Relaxed crystal structures

HfZrCo2 (Fm-3m), relaxed in PBEsol:
{"group": "Fm-3m", "cell": {"a": 6.246}, "sites": [["Zr", "4a", 0, 0, 0], ["Co", "8c", 0.25, 0.25, 0.25], ["Hf", "4b", 0.5, 0.5, 0.5]]}

LiCoSi2 (Fm-3m), relaxed in r2SCAN:
{"group": "Fm-3m", "cell": {"a": 5.575}, "sites": [["Co", "4a", 0, 0, 0], ["Si", "8c", 0.25, 0.25, 0.25], ["Li", "4b", 0.5, 0.5, 0.5]]}

CoBe2Al (Fm-3m), relaxed in r2SCAN:
{"group": "Fm-3m", "cell": {"a": 5.376}, "sites": [["Co", "4a", 0, 0, 0], ["Be", "8c", 0.25, 0.25, 0.25], ["Al", "4b", 0.5, 0.5, 0.5]]}
